Relaxed point defects in Zr6Sb2Ru (P-6)

Each is one defect in a periodic cell, named by the atoms that it adds and removes. Nearby atoms may have rearranged, and its site needn't be the most stable one. Unless it was free, the lattice is the bulk crystal's, which may come from another functional.

One Sb vacancy (Ru6Sb11Zr36), relaxed in r2SCAN:
53
Lattice="7.6025 0 -7.9482 -3.8013 6.584 -7.9482 3.8013 6.584 7.9482" pbc="T T T"
Sb 3.801 6.584 -9.987
Zr 5.456 3.944 -9.923
Zr 0.687 6.471 -9.923
Zr 5.26 9.337 -9.923
Zr 2.541 4.889 -7.999
Zr 5.899 6.34 -7.999
Zr 2.964 8.523 -7.999
Zr 6.766 1.762 -7.699
Zr -1.858 6.427 -7.699
Zr 6.495 11.563 -7.699
Ru 0.002 4.443 -7.443
Ru 7.555 4.364 -7.443
Ru 3.847 10.945 -7.443
Zr 1.509 2.647 -5.976
Zr 5.229 3.884 -5.968
Sb 3.801 6.584 -5.97
Zr 8.357 6.567 -5.976
Zr 0.749 6.698 -5.968
Zr 5.426 9.17 -5.968
Zr 1.538 10.538 -5.976
Ru 7.575 4.342 -4.498
Ru -0.027 4.436 -4.498
Ru 3.856 10.973 -4.498
Zr 6.746 1.771 -4.158
Zr -1.839 6.44 -4.158
Zr 6.497 11.541 -4.158
Zr 2.505 4.876 -3.963
Zr 5.929 6.315 -3.963
Zr 2.97 8.561 -3.963
Sb 3.755 2.19 -3.897
Sb 7.63 8.741 -3.897
Sb 0.019 8.822 -3.897
Zr 5.451 3.914 -2.057
Zr 0.664 6.491 -2.057
Zr 5.289 9.347 -2.057
Sb 3.801 6.584 -2.041
Zr 1.419 2.727 -1.922
Zr 8.333 6.45 -1.922
Zr 1.652 10.575 -1.922
Sb 3.808 2.208 -0.078
Zr 2.567 4.901 -0.069
Zr 5.876 6.357 -0.069
Zr 2.961 8.494 -0.069
Sb 0.008 8.766 -0.078
Sb 7.588 8.778 -0.078
Zr 1.627 2.784 2
Sb 3.801 6.584 1.981
Zr 8.179 6.601 2
Zr 1.597 10.367 2
Zr 2.581 4.913 4.046
Zr 5.858 6.363 4.046
Zr 2.964 8.476 4.046
Sb 3.801 6.584 6.065
